Relaxed crystal structures

Na3TaO4 (I-43m), relaxed in r2SCAN:
{"group": "I-43m", "cell": {"a": 9.169}, "sites": [["Na", "24g", 0.3734, 0.3734, 0.1167], ["Ta", "8c", 0.1316, 0.1316, 0.1316], ["O", "8c", 0.896, 0.896, 0.896], ["O", "24g", 0.1193, 0.1193, 0.3368]]}

EuBe3O4 (P-62c), relaxed in r2SCAN:
{"group": "P-62c", "cell": {"a": 4.574, "c": 8.907}, "sites": [["Eu", "2d", "2/3", "1/3", 0.25], ["Be", "4f", "1/3", "2/3", 0.071], ["Be", "2a", 0, 0, 0], ["O", "6g", 0.3355, 0, 0], ["O", "2c", "1/3", "2/3", 0.25]]}
